Relaxed structures from a DFT study of these cases:
- aniline adsorbed on bare WC(0001), ending in W
- the reaction aniline → NHPh* + H* (by N-H scission) on bare WC(0001), ending in W
- the reaction aniline → C6H6N* + H* (by C-H scission) on bare WC(0001), ending in W

They can include metastable forms and reference structures, such as a clean host or a free molecule. Learned potentials proposed many of the starting structures, and made any amorphous part.

A slab (C42H7NW48), relaxed in r2SCAN+rVV10 with the first 36 atoms held:
98
Lattice="10.0706 0 0 -5.0353 8.7213 0 0 0 30" pbc="T T F"
W 0 0 6
W 5.035 0 6
W 2.518 1.454 6
W 7.553 1.454 6
W 0 2.907 6
W 5.035 2.907 6
W -2.518 4.361 6
W 2.518 4.361 6
W 0 5.814 6
W 5.035 5.814 6
W -2.518 7.268 6
W 2.518 7.268 6
C 1.678 0 7.416
C 6.714 0 7.416
C -0.839 1.454 7.416
C 4.196 1.454 7.416
C 1.678 2.907 7.416
C 6.714 2.907 7.416
C -0.839 4.361 7.416
C 4.196 4.361 7.416
C -3.357 5.814 7.416
C 1.678 5.814 7.416
C -0.839 7.268 7.416
C 4.196 7.268 7.416
W 0 0 8.833
W 5.035 0 8.833
W 2.518 1.454 8.833
W 7.553 1.454 8.833
W 0 2.907 8.833
W 5.035 2.907 8.833
W -2.518 4.361 8.833
W 2.518 4.361 8.833
W 0 5.814 8.833
W 5.035 5.814 8.833
W -2.518 7.268 8.833
W 2.518 7.268 8.833
C 1.679 0.001 10.252
C 6.715 0 10.254
C -0.84 1.454 10.252
C 4.196 1.455 10.254
C 1.679 2.906 10.252
C 6.714 2.907 10.256
C -0.841 4.361 10.254
C 4.197 4.361 10.252
C -3.356 5.812 10.254
C 1.679 5.816 10.252
C -0.84 7.267 10.251
C 4.195 7.268 10.252
W -0.001 0.002 11.664
W 2.519 1.453 11.671
W 7.553 1.456 11.669
W -0.002 2.907 11.666
W 5.037 2.908 11.669
W 2.52 4.361 11.664
W 7.552 4.359 11.675
W -0.001 5.816 11.667
W 5.037 5.813 11.666
W -2.516 7.268 11.667
W 2.516 7.269 11.671
W -0.001 8.72 11.662
C 1.684 0.001 13.1
C 6.704 0.005 13.108
C 4.205 1.448 13.108
C 9.227 1.455 13.099
C 1.683 2.906 13.098
C 6.716 2.911 13.129
C -0.854 4.357 13.11
C 4.199 4.358 13.099
C 1.677 5.819 13.1
C 6.718 5.8 13.11
C -0.837 7.272 13.099
C 4.193 7.271 13.098
W 0.031 0.009 14.445
W 0.035 2.898 14.443
W 2.51 4.392 14.445
W -0.014 5.798 14.446
W 5.01 5.84 14.443
W -2.525 7.247 14.446
W 7.578 1.438 14.501
W 2.503 1.459 14.471
W 5.009 2.921 14.501
W -2.508 4.378 14.531
W 2.529 7.258 14.471
W -0.012 8.7 14.51
C 6.592 0.215 16.468
C 4.442 1.457 16.466
C 6.578 2.673 16.614
C 5.138 0.18 16.653
C 7.343 1.458 16.685
C 5.143 2.728 16.686
H 3.392 1.46 16.801
N 7.294 3.914 16.758
H 2.084 8.029 16.803
H 8.267 1.443 17.249
H 4.668 3.521 17.248
H -1.882 3.797 17.222
H 6.746 4.63 17.221
H -0.339 8.136 17.276

A slab (C42H7NW48), relaxed in r2SCAN+rVV10 with the first 36 atoms held:
98
Lattice="10.0706 0 0 -5.0353 8.7213 0 0 0 30" pbc="T T F"
W 0 0 6
W 5.035 0 6
W 2.518 1.454 6
W 7.553 1.454 6
W 0 2.907 6
W 5.035 2.907 6
W -2.518 4.361 6
W 2.518 4.361 6
W 0 5.814 6
W 5.035 5.814 6
W -2.518 7.268 6
W 2.518 7.268 6
C 1.678 0 7.416
C 6.714 0 7.416
C -0.839 1.454 7.416
C 4.196 1.454 7.416
C 1.678 2.907 7.416
C 6.714 2.907 7.416
C -0.839 4.361 7.416
C 4.196 4.361 7.416
C -3.357 5.814 7.416
C 1.678 5.814 7.416
C -0.839 7.268 7.416
C 4.196 7.268 7.416
W 0 0 8.833
W 5.035 0 8.833
W 2.518 1.454 8.833
W 7.553 1.454 8.833
W 0 2.907 8.833
W 5.035 2.907 8.833
W -2.518 4.361 8.833
W 2.518 4.361 8.833
W 0 5.814 8.833
W 5.035 5.814 8.833
W -2.518 7.268 8.833
W 2.518 7.268 8.833
C 4.197 1.453 10.249
C 4.193 4.361 10.248
C 4.195 7.269 10.249
C -3.356 8.719 10.248
C 6.716 0.003 10.251
C -0.839 1.456 10.254
C 1.676 2.908 10.252
C 6.715 2.909 10.254
C -0.84 4.361 10.26
C -3.355 5.812 10.252
C 1.676 5.814 10.253
C -0.838 7.266 10.253
W -0.001 0.001 11.666
W 5.039 0 11.667
W 2.519 1.452 11.662
W 7.556 1.458 11.672
W -0.003 2.909 11.676
W 5.037 2.907 11.665
W -2.515 4.359 11.676
W 2.512 4.362 11.668
W -0.002 5.811 11.675
W 5.033 5.814 11.662
W -2.514 7.264 11.668
W 2.516 7.271 11.667
C 6.728 0.024 13.104
C 4.199 1.452 13.084
C 9.223 1.455 13.116
C 1.681 2.9 13.094
C 6.718 2.9 13.116
C -0.839 4.36 13.148
C 4.178 4.361 13.09
C 1.671 5.819 13.105
C 6.706 5.813 13.094
C -0.831 7.264 13.105
C 4.193 7.269 13.084
C -3.348 8.706 13.09
W 5.039 0.016 14.444
W 2.536 1.431 14.438
W 5.001 2.911 14.441
W 5.007 5.819 14.438
W 2.53 7.279 14.444
W -5.015 8.694 14.441
W 7.548 1.446 14.521
W 0.051 2.87 14.508
W 2.519 4.36 14.458
W 7.495 4.386 14.508
W 0.016 5.843 14.541
W -2.519 7.268 14.458
C -1.579 3.081 16.637
C 0.557 4.311 16.599
C -1.582 5.545 16.599
C -0.147 3.048 16.719
C -2.323 4.305 16.719
C -0.143 5.567 16.727
N 7.778 1.844 16.762
H 1.602 4.303 16.922
H -2.111 6.446 16.922
H 8.321 1.117 17.213
H 6.876 1.951 17.212
H 0.34 2.205 17.191
H 6.773 4.305 17.191
H 0.338 6.401 17.221

A slab (C42H7NW48), relaxed in r2SCAN+rVV10 with the first 36 atoms held:
98
Lattice="10.0706 0 0 -5.0353 8.7213 0 0 0 30" pbc="T T F"
W 0 0 6
W 5.035 0 6
W 2.518 1.454 6
W 7.553 1.454 6
W 0 2.907 6
W 5.035 2.907 6
W -2.518 4.361 6
W 2.518 4.361 6
W 0 5.814 6
W 5.035 5.814 6
W -2.518 7.268 6
W 2.518 7.268 6
C 1.678 0 7.416
C 6.714 0 7.416
C -0.839 1.454 7.416
C 4.196 1.454 7.416
C 1.678 2.907 7.416
C 6.714 2.907 7.416
C -0.839 4.361 7.416
C 4.196 4.361 7.416
C -3.357 5.814 7.416
C 1.678 5.814 7.416
C -0.839 7.268 7.416
C 4.196 7.268 7.416
W 0 0 8.833
W 5.035 0 8.833
W 2.518 1.454 8.833
W 7.553 1.454 8.833
W 0 2.907 8.833
W 5.035 2.907 8.833
W -2.518 4.361 8.833
W 2.518 4.361 8.833
W 0 5.814 8.833
W 5.035 5.814 8.833
W -2.518 7.268 8.833
W 2.518 7.268 8.833
C 1.679 0.002 10.253
C 6.713 0 10.256
C -0.839 1.453 10.253
C 4.196 1.453 10.256
C 1.68 2.906 10.253
C 6.713 2.907 10.254
C -0.84 4.36 10.252
C 4.196 4.36 10.253
C -3.357 5.813 10.252
C 1.68 5.816 10.253
C -0.839 7.269 10.253
C 4.194 7.268 10.253
W 5.036 0.001 11.671
W 10.069 0.001 11.668
W 2.519 1.454 11.673
W 7.553 1.454 11.667
W -0.001 2.905 11.665
W 5.035 2.907 11.667
W 2.519 4.36 11.667
W 7.551 4.358 11.669
W 0 5.816 11.665
W 5.034 5.813 11.665
W -2.516 7.268 11.665
W 2.517 7.27 11.673
C 1.68 0.004 13.103
C 6.718 0.012 13.118
C 4.204 1.463 13.118
C 9.222 1.454 13.102
C 1.683 2.905 13.104
C 6.709 2.9 13.111
C -0.843 4.355 13.096
C 4.201 4.353 13.102
C 1.681 5.818 13.103
C 6.711 5.808 13.097
C -0.837 7.272 13.101
C 4.192 7.27 13.104
W 0.024 2.899 14.447
W -0.02 5.793 14.441
W 5.016 5.831 14.447
W -2.526 7.24 14.441
W 0.021 0.009 14.451
W 2.505 1.447 14.471
W 7.579 1.465 14.524
W 5.032 2.936 14.524
W -2.509 4.376 14.458
W 2.515 4.384 14.451
W 2.518 7.254 14.471
W -0.008 8.707 14.504
C 6.536 0.135 16.51
C 4.401 1.369 16.509
C 6.544 2.614 16.595
C 7.301 1.383 16.678
C 5.099 2.655 16.678
C 5.108 0.128 16.761
H 3.354 1.374 16.847
H 2.028 7.952 16.849
H 7.065 3.517 16.929
H 8.205 1.354 17.271
H 4.623 3.424 17.271
H -0.091 6.922 17.343
H -1.516 7.745 17.342
N -0.517 7.829 17.519

A slab (C42H7NW48), relaxed in r2SCAN+rVV10 with the first 36 atoms held:
98
Lattice="10.0706 0 0 -5.0353 8.7213 0 0 0 30" pbc="T T F"
W 0 0 6
W 5.035 0 6
W 2.518 1.454 6
W 7.553 1.454 6
W 0 2.907 6
W 5.035 2.907 6
W -2.518 4.361 6
W 2.518 4.361 6
W 0 5.814 6
W 5.035 5.814 6
W -2.518 7.268 6
W 2.518 7.268 6
C 1.678 0 7.416
C 6.714 0 7.416
C -0.839 1.454 7.416
C 4.196 1.454 7.416
C 1.678 2.907 7.416
C 6.714 2.907 7.416
C -0.839 4.361 7.416
C 4.196 4.361 7.416
C -3.357 5.814 7.416
C 1.678 5.814 7.416
C -0.839 7.268 7.416
C 4.196 7.268 7.416
W 0 0 8.833
W 5.035 0 8.833
W 2.518 1.454 8.833
W 7.553 1.454 8.833
W 0 2.907 8.833
W 5.035 2.907 8.833
W -2.518 4.361 8.833
W 2.518 4.361 8.833
W 0 5.814 8.833
W 5.035 5.814 8.833
W -2.518 7.268 8.833
W 2.518 7.268 8.833
C 4.195 4.361 10.248
C 1.678 5.816 10.249
C -0.841 7.267 10.249
C 1.679 0.003 10.257
C 6.715 0.002 10.252
C -0.838 1.455 10.256
C 4.193 1.453 10.254
C 1.677 2.904 10.256
C 6.717 2.906 10.254
C -0.84 4.357 10.255
C -3.354 5.813 10.252
C 4.197 7.272 10.251
W 0.002 0.004 11.672
W 2.513 1.453 11.682
W 7.556 1.455 11.672
W -0.002 2.906 11.678
W 5.036 2.908 11.658
W -2.516 4.358 11.673
W 2.516 4.36 11.664
W -0.002 5.814 11.661
W 5.037 5.814 11.659
W -2.517 7.268 11.671
W 2.516 7.272 11.664
W -0.003 8.719 11.659
C 1.689 0 13.121
C 6.707 0.006 13.1
C 4.192 1.445 13.096
C 9.217 1.454 13.123
C 1.686 2.912 13.118
C 6.722 2.905 13.12
C -0.861 4.358 13.107
C 4.19 4.367 13.084
C 1.674 5.818 13.089
C 6.721 5.8 13.106
C -0.838 7.267 13.092
C 4.193 7.27 13.084
W 5.024 2.907 14.442
W 2.518 4.417 14.44
W -0.008 5.791 14.434
W 5.013 5.854 14.426
W -2.51 7.227 14.449
W 2.531 7.258 14.449
W 7.537 1.421 14.532
W 0.023 2.918 14.467
W -2.519 4.377 14.534
W -5.016 8.709 14.465
W -0.004 8.712 14.485
W 2.531 1.471 14.552
H 0.803 1.448 15.508
C 4.151 1.539 16.118
C 4.832 0.301 16.618
C 6.298 2.74 16.571
C 4.859 2.781 16.59
C 6.26 0.298 16.69
C 7.065 1.51 16.697
N 7.062 3.959 16.746
H 4.335 3.575 17.106
H 6.502 4.714 17.127
H 1.708 8.125 17.089
H -0.767 8.253 17.125
H 7.938 1.528 17.344
H -2.188 3.815 17.327

A slab (C42H7NW48), relaxed in r2SCAN+rVV10 with the first 36 atoms held:
98
Lattice="10.0706 0 0 -5.0353 8.7213 0 0 0 30" pbc="T T F"
W 0 0 6
W 5.035 0 6
W 2.518 1.454 6
W 7.553 1.454 6
W 0 2.907 6
W 5.035 2.907 6
W -2.518 4.361 6
W 2.518 4.361 6
W 0 5.814 6
W 5.035 5.814 6
W -2.518 7.268 6
W 2.518 7.268 6
C 1.678 0 7.416
C 6.714 0 7.416
C -0.839 1.454 7.416
C 4.196 1.454 7.416
C 1.678 2.907 7.416
C 6.714 2.907 7.416
C -0.839 4.361 7.416
C 4.196 4.361 7.416
C -3.357 5.814 7.416
C 1.678 5.814 7.416
C -0.839 7.268 7.416
C 4.196 7.268 7.416
W 0 0 8.833
W 5.035 0 8.833
W 2.518 1.454 8.833
W 7.553 1.454 8.833
W 0 2.907 8.833
W 5.035 2.907 8.833
W -2.518 4.361 8.833
W 2.518 4.361 8.833
W 0 5.814 8.833
W 5.035 5.814 8.833
W -2.518 7.268 8.833
W 2.518 7.268 8.833
C 1.676 0.003 10.253
C 6.715 0 10.255
C -0.838 1.455 10.261
C 4.197 1.456 10.256
C 1.674 2.909 10.256
C 6.712 2.904 10.259
C -0.835 4.359 10.256
C 4.197 4.358 10.255
C -3.358 5.816 10.25
C 1.681 5.811 10.255
C -0.839 7.268 10.253
C 4.195 7.267 10.256
W 5.034 0 11.667
W 2.516 1.459 11.665
W 7.553 1.45 11.673
W 0 2.907 11.683
W 5.036 2.904 11.68
W -2.515 4.363 11.652
W 2.517 4.358 11.67
W 0.003 5.813 11.663
W 5.032 5.811 11.666
W -2.517 7.274 11.66
W 2.516 7.262 11.668
W 5.034 8.72 11.67
C 1.688 0.006 13.086
C -0.84 1.461 13.131
C 4.196 1.454 13.106
C 1.669 2.909 13.113
C 6.71 2.907 13.135
C -0.819 4.375 13.11
C 4.196 4.353 13.114
C -3.37 5.835 13.069
C 1.664 5.801 13.1
C -0.838 7.262 13.102
C 4.193 7.254 13.107
C 1.672 8.713 13.1
W 2.524 1.444 14.444
W -2.523 4.443 14.407
W -0.019 8.709 14.439
W 7.534 1.395 14.474
W 0.003 2.92 14.517
W 5.024 2.877 14.519
W 2.544 4.358 14.452
W -0.004 5.842 14.541
W 5.031 5.807 14.452
W 2.508 7.238 14.456
W -2.522 7.295 14.458
W -5.012 8.702 14.462
H 3.379 8.694 15.488
N 6.614 2.454 16.127
C -1.772 5.805 16.398
C 7.6 3.459 16.49
C 7.225 4.817 16.601
H -2.093 6.843 16.647
C -1.069 3.087 16.739
C -0.381 5.489 16.731
H 6.308 1.86 16.893
C -0.087 4.078 16.895
H 6.244 5.139 16.939
H -0.877 2.092 17.122
H 0.861 3.801 17.342
H 0.185 6.196 17.327
